PNBr2 (Cmc21)

This crystal was derived from PNCl2 (Cmc21; itself a constructed crystal) by replacing Cl by Br.

HSE06+D3: hybrid DFT (VASP), gave the structure
G0W0@HSE06: many-body GW (VASP), at the HSE06+D3 geometry

Computing times, on virtual CPUs of a shared Intel Xeon server
Method | k-points | One run
HSE06+D3 (VASP) | 3×3×3 | not given
r2SCAN+D3(BJ) (VASP) | 5×5×5 | not given
MS1 (VASP) | 5×5×5 | not given
GLLB-SC (GPAW) | 5×5×5 | 4.7 min on 2 CPUs
DD-r2SCANH (VASP) | 3×3×3 | not given
G0W0@HSE06 (VASP) | 2×2×3 | not given
evGW@r2SCAN (VASP) | 2×2×3 | not given
evGW+BSE (VASP) | 4×4×4 | not given
One run is the wall time to compute the 8-atom cell from scratch, at fixed geometry with those k-points, plus any analysis of its bands, orbitals and charges, which differs between methods. One run of DD-r2SCANH (VASP) leaves out the run for its permittivity. Semilocal runs correct the energies, forces and stresses of HSE06+D3 (VASP) for a coarse k-mesh, and a single run's time leaves them out. The time of a method with +BSE in its name includes its semilocal bands and screening, but not the run whose gap it borrows.

A machine-learned potential finds that this structure, once disturbed, distorts and gains at least 11 meV per atom. The G0W0@HSE06 gap is rough, as its basis and k-mesh aren't fully converged. HSE06+D3 (VASP): In tests on layered crystals, this functional mostly had a layer's own lattice within 1%, but put the layers 2 to 3% too far apart. The HSE06+D3 k-mesh is coarse, which can put its gap about 0.05 eV off.

Property | Method and value
Band gap (eV) | HSE06+D3 gives 4.77, G0W0@HSE06 gives 6.52
Volume per atom (Å³) | HSE06+D3 gives 29.15
Harmonic-mean electron mass (m_e) | HSE06+D3 gives 1.218

In HSE06+D3 the gap is indirect; the valence edge is mainly Br p and N p. evGW@r2SCAN tends to overestimate gaps. The self-consistent evGW@r2SCAN in the program VASP gives a band gap of 7.05 eV. Local-orbital PBEsol+D3(BJ) in the program GPAW disagrees on the harmonic-mean electron mass, giving 1.779 m_e. GLLB-SC in the program GPAW disagrees on the harmonic-mean electron mass, giving 1.709 m_e. Excitons were added by the Bethe-Salpeter equation (evGW+BSE, in VASP), on PBEsol bands moved rigidly to the gap of evGW@r2SCAN. In tests, such excitons' binding energies lay up to 35% above those of published calculations. The ions are held still. In a polar crystal their screening weakens the real binding, at times severalfold if it is well under 1 eV. The equation's k-mesh and limited bands can put its refractive index 5% off, or 10% near the absorption edge. Too narrow a borrowed gap puts the excitons too low by as much, and an index too high. In evGW+BSE, the lowest direct exciton's binding energy is 1.67 eV, the lowest bright exciton's energy is 5.83 eV and the mean refractive index at 589 nm is 1.74. The binding energy counts from the smallest direct gap, and that exciton is dark or weak.

At 0 K, the machine-learned potential PET-MAD-S 1.6+D3(BJ) finds a vibration that is very soft or unstable.

data_PNBr2
_symmetry_space_group_name_H-M 'Cmc21'
_symmetry_Int_Tables_number 36
_cell_length_a 12.93
_cell_length_b 7.346
_cell_length_c 4.911
_cell_angle_alpha 90
_cell_angle_beta 90
_cell_angle_gamma 90
loop_
_atom_site_label
_atom_site_fract_x
_atom_site_fract_y
_atom_site_fract_z
N1 0 0.0674 0.6857
P1 0 0.105 0.9996
Br1 0.1323 0.2796 0.086